Relaxed structures: P-1 Mg2V2O7(001) on I-42m Cu2ZnGeS4(110)

3 cells of Mg2V2O7(001) on 2 of Cu2ZnGeS4(110), with [110] along [1-11]; the film is strained by +4.6% and −4.0% in the plane and +0.0% along its normal. The learned potential PET-MAD placed the film on the substrate, for up to three pairs of terminations. DFT then relaxed up to 6 Å on each side of the interface, with the rest of the substrate held and the rest of the film rigid, and the same atoms of each slab alone.

The interface (24 Cu, 12 Ge, 24 Mg, 84 O, 48 S, 24 V and 12 Zn atoms), relaxed in r2SCAN+rVV10:
228
Lattice="6.4677 0 0 2.0954 12.1741 0 0 0 57.6" pbc="T T F"
S 5.234 5.562 7.128
S 3.047 11.649 7.128
Cu 5.692 3.652 7.86
Cu 3.506 9.739 7.86
S 2.104 5.486 8.965
Ge 4.291 6.004 9.019
S 6.385 11.573 8.965
Ge 2.105 12.091 9.019
S 6.447 2.22 9.218
S 4.261 8.307 9.218
Zn 1.931 3.352 9.623
Zn 6.213 9.439 9.623
S 5.361 5.361 10.942
Cu 1.097 5.988 10.932
S 3.175 11.448 10.942
Cu 5.379 12.075 10.932
Cu 5.364 3.1 11.044
Cu 3.177 9.187 11.044
S 3.255 2.241 11.109
S 7.536 8.328 11.109
Zn 0 0 12.885
S 6.47 2.342 12.885
Ge 2.141 3.044 12.885
S 2.079 5.294 12.885
Zn 4.282 6.087 12.885
S 4.284 8.429 12.885
Ge 6.422 9.131 12.885
S 6.36 11.381 12.885
Cu 3.234 0 14.745
S 3.241 2.269 14.689
Cu 5.375 3.044 14.745
Cu 1.048 6.087 14.745
S 7.523 8.357 14.689
Cu 3.188 9.131 14.745
S 5.382 5.313 14.801
S 3.196 11.4 14.801
Ge 0 0 16.606
S 6.405 2.25 16.606
Zn 2.141 3.044 16.606
S 2.143 5.385 16.606
Ge 4.282 6.087 16.606
S 4.219 8.337 16.606
Zn 6.422 9.131 16.606
S 6.424 11.472 16.606
S 5.382 5.313 18.41
S 3.196 11.4 18.41
Cu 3.234 0 18.466
S 3.241 2.269 18.522
Cu 5.375 3.044 18.466
Cu 1.048 6.087 18.466
S 7.523 8.357 18.522
Cu 3.188 9.131 18.466
Zn 0 0 20.327
S 6.47 2.342 20.327
Ge 2.141 3.044 20.327
S 2.079 5.294 20.327
Zn 4.282 6.087 20.327
S 4.284 8.429 20.327
Ge 6.422 9.131 20.327
S 6.36 11.381 20.327
S 3.241 2.269 22.131
S 7.523 8.357 22.131
Cu 3.234 0 22.187
Cu 5.375 3.044 22.187
S 5.382 5.313 22.243
Cu 1.048 6.087 22.187
Cu 3.188 9.131 22.187
S 3.196 11.4 22.243
Zn 2.12 3.039 24.038
Ge 4.263 6.088 24.021
Zn 6.412 9.138 24.038
Ge 2.097 12.167 24.038
S 6.378 2.25 24.081
S 2.12 5.386 24.055
S 4.204 8.343 24.084
S 6.417 11.484 24.061
S 5.337 5.316 25.846
Cu 3.24 0.004 25.95
S 3.205 2.282 25.938
Cu 7.478 6.133 25.907
S 7.543 8.4 25.909
S 3.203 11.37 25.852
Cu 5.375 2.997 26.007
Cu 3.285 9.021 26.082
Zn 3.935 6.39 27.326
Zn 6.228 0.278 27.352
Ge 2.09 3.043 27.75
S 1.958 5.323 27.809
Ge 6.528 9.035 27.829
S 6.371 11.356 27.824
S 6.41 2.439 27.947
S 4.354 8.495 28.035
S 1.459 8.412 29.361
Cu 3.899 0.467 29.486
S 3.207 2.562 29.539
Cu 1.12 6.261 29.65
O 0.181 0.839 31.068
O 3.084 5.373 31.176
O 5.773 9.504 31.201
O 6.806 5.39 31.253
O 3.937 0.671 31.488
Mg 2.027 1.457 31.603
O 3.148 9.46 31.591
Mg 7.677 9.52 31.684
Mg 4.923 5.661 31.857
V 1.775 4.862 32.074
V 5.468 0.526 32.205
V 4.587 9.001 32.232
O 1.769 3.226 32.528
O 4.66 7.341 32.818
O 4.785 4.059 32.946
O 7.645 11.143 32.912
O 7.532 8.036 32.966
O 1.775 0.252 33.172
O 5.616 1.512 33.706
O 1.951 5.542 33.738
O 4.835 9.796 33.828
V 5.133 3.153 34.268
V 1.497 7.214 34.308
V 4.321 11.421 34.384
Mg 4.747 7.798 34.939
Mg 1.889 3.734 34.965
Mg 7.612 11.788 34.996
O 6.366 3.949 35.131
O 2.746 8.043 35.116
O 3.74 3.051 35.231
O 5.64 12.125 35.185
O 6.6 7.114 35.31
O 3.011 11.242 35.452
O 1.63 2.024 36.219
O 4.47 6.051 36.205
O 7.327 10.09 36.203
O 5.488 1.134 36.448
O 1.872 5.177 36.449
O 4.731 9.205 36.482
Mg 3.493 1.411 36.6
Mg 6.348 5.469 36.6
Mg 2.734 9.527 36.6
V 6.777 1.864 37.272
V 3.163 5.922 37.272
V 6.018 9.98 37.272
O 6.351 3.518 37.889
O 2.738 7.576 37.889
O 5.592 11.634 37.889
O 0.725 0.961 38.58
O 3.446 1.915 38.598
O 3.579 5.019 38.58
O 6.301 5.973 38.598
O 6.434 9.077 38.58
O 2.687 10.031 38.598
V 3.545 0.396 39.421
V 6.399 4.454 39.421
V 2.786 8.512 39.421
Mg 3.271 3.529 39.893
Mg 6.125 7.587 39.893
Mg 2.512 11.645 39.893
O 5.045 0.229 40.1
O 1.431 4.287 40.1
O 4.285 8.345 40.1
O 5.239 3.571 40.424
O 1.625 7.629 40.424
O 4.48 11.687 40.424
O 3.265 1.846 41.16
O 6.119 5.904 41.16
O 2.506 9.962 41.16
O 0.604 1.13 41.482
O 3.458 5.188 41.482
O 6.313 9.246 41.482
Mg 5.231 1.894 41.692
Mg 1.618 5.952 41.692
Mg 4.472 10.011 41.692
V 2.103 0.965 42.165
V 4.958 5.023 42.165
V 7.812 9.081 42.165
O 4.925 0.402 43.004
O 5.056 3.505 42.989
O 1.312 4.46 43.004
O 1.443 7.563 42.989
O 4.166 8.518 43.004
O 4.297 11.621 42.989
O 2.148 1.904 43.691
O 5.002 5.962 43.691
O 7.857 10.02 43.691
V 1.727 3.557 44.313
V 4.582 7.616 44.313
V 7.436 11.674 44.313
Mg 5.01 4.012 44.985
Mg 1.397 8.07 44.985
Mg 4.251 12.128 44.985
O 0.166 0.245 45.136
O 3.021 4.303 45.136
O 5.875 8.361 45.136
O 6.891 3.426 45.379
O 3.278 7.484 45.379
O 6.132 11.542 45.379
O 4.756 2.37 46.26
O 1.142 6.428 46.26
O 3.997 10.486 46.26
O 2.128 1.442 46.433
O 4.983 5.5 46.433
O 7.837 9.558 46.433
Mg 6.604 1.692 46.657
Mg 2.99 5.75 46.657
Mg 5.845 9.808 46.657
V 3.38 2.251 47.248
V 6.234 6.309 47.248
V 2.621 10.367 47.248
O 2.857 3.873 47.831
O 5.711 7.931 47.831
O 2.098 11.989 47.831
O 3.806 1.357 48.544
O 6.66 5.415 48.544
O 3.047 9.473 48.544
O 6.738 2.199 48.86
O 3.125 6.257 48.86
O 5.979 10.315 48.86
V 0.266 0.576 49.459
V 3.12 4.633 49.459
V 5.975 8.692 49.459
Mg 6.484 3.923 49.758
Mg 2.87 7.981 49.758
Mg 5.724 12.039 49.758
O 1.719 0.118 50.139
O 4.573 4.176 50.139
O 7.428 8.234 50.139
O 5.457 0.216 50.463
O 1.843 4.274 50.463
O 4.698 8.332 50.463

The strained slab of P-1 Mg2V2O7(001) alone (24 Mg, 84 O and 24 V atoms), relaxed in r2SCAN+rVV10:
132
Lattice="6.4677 0 0 2.0954 12.1741 0 0 0 33.6" pbc="T T F"
O 6.635 1.147 7.126
O 3.022 5.205 7.126
O 5.876 9.263 7.126
O 3.908 1.244 7.46
O 6.762 5.302 7.46
O 3.149 9.36 7.46
Mg 1.995 1.507 7.828
Mg 4.849 5.565 7.828
Mg 7.703 9.623 7.828
V 5.363 0.788 8.14
V 1.75 4.846 8.14
V 4.604 8.904 8.14
O 1.746 3.223 8.748
O 4.601 7.281 8.748
O 7.455 11.339 8.748
O 1.82 0.014 9.046
O 4.674 4.072 9.046
O 7.529 8.13 9.046
O 5.622 1.561 9.758
O 2.009 5.619 9.758
O 4.863 9.677 9.758
V 5.103 3.183 10.346
V 1.49 7.241 10.346
V 4.344 11.299 10.346
Mg 1.881 3.732 10.941
Mg 4.736 7.79 10.941
Mg 7.59 11.848 10.941
O 6.358 3.99 11.159
O 2.745 8.048 11.159
O 5.599 12.106 11.159
O 3.73 3.063 11.338
O 6.584 7.121 11.338
O 2.971 11.179 11.338
O 1.597 2.003 12.212
O 4.452 6.061 12.212
O 7.306 10.119 12.212
O 5.47 1.122 12.457
O 1.857 5.18 12.456
O 4.711 9.238 12.456
Mg 3.472 1.416 12.606
Mg 6.327 5.474 12.606
Mg 2.713 9.532 12.606
V 6.756 1.869 13.278
V 3.143 5.927 13.278
V 5.997 9.985 13.278
O 6.33 3.523 13.895
O 2.717 7.581 13.895
O 5.571 11.639 13.895
O 0.704 0.966 14.586
O 3.426 1.92 14.604
O 3.558 5.024 14.586
O 6.28 5.978 14.604
O 6.413 9.082 14.586
O 2.667 10.036 14.604
V 3.524 0.401 15.427
V 6.378 4.459 15.427
V 2.765 8.517 15.427
Mg 3.25 3.534 15.899
Mg 6.105 7.592 15.899
Mg 2.491 11.65 15.899
O 5.024 0.234 16.106
O 1.41 4.292 16.106
O 4.265 8.35 16.106
O 5.218 3.576 16.43
O 1.604 7.634 16.43
O 4.459 11.692 16.43
O 3.244 1.851 17.166
O 6.098 5.909 17.166
O 2.485 9.967 17.166
O 0.583 1.135 17.488
O 3.437 5.193 17.488
O 6.292 9.251 17.488
Mg 5.21 1.899 17.698
Mg 1.597 5.957 17.698
Mg 4.452 10.015 17.698
V 2.083 0.97 18.171
V 4.937 5.028 18.171
V 7.791 9.086 18.171
O 4.904 0.407 19.01
O 5.035 3.51 18.995
O 1.291 4.465 19.01
O 1.422 7.568 18.995
O 4.145 8.523 19.01
O 4.276 11.626 18.995
O 2.127 1.909 19.696
O 4.981 5.967 19.696
O 7.836 10.025 19.696
V 1.707 3.562 20.319
V 4.561 7.62 20.319
V 7.415 11.678 20.319
Mg 4.99 4.017 20.991
Mg 7.844 8.075 20.991
Mg 4.231 12.133 20.991
O 0.145 0.25 21.142
O 3 4.308 21.142
O 5.854 8.366 21.142
O 6.87 3.431 21.385
O 3.257 7.489 21.385
O 6.112 11.547 21.385
O 4.735 2.375 22.266
O 1.121 6.433 22.266
O 3.976 10.491 22.266
O 2.107 1.447 22.439
O 4.962 5.505 22.439
O 7.816 9.563 22.439
Mg 6.583 1.697 22.663
Mg 2.969 5.755 22.663
Mg 5.824 9.813 22.663
V 3.359 2.256 23.254
V 6.213 6.314 23.254
V 2.6 10.373 23.254
O 2.836 3.878 23.837
O 5.69 7.936 23.837
O 2.077 11.995 23.837
O 3.785 1.362 24.55
O 6.64 5.42 24.55
O 3.026 9.478 24.55
O 6.718 2.204 24.866
O 3.104 6.262 24.866
O 5.959 10.32 24.866
V 0.245 0.581 25.464
V 3.1 4.639 25.464
V 5.954 8.697 25.464
Mg 6.463 3.928 25.764
Mg 2.849 7.986 25.764
Mg 5.704 12.044 25.764
O 1.698 0.123 26.145
O 4.552 4.181 26.145
O 7.407 8.239 26.145
O 5.436 0.221 26.469
O 1.823 4.279 26.469
O 4.677 8.337 26.469
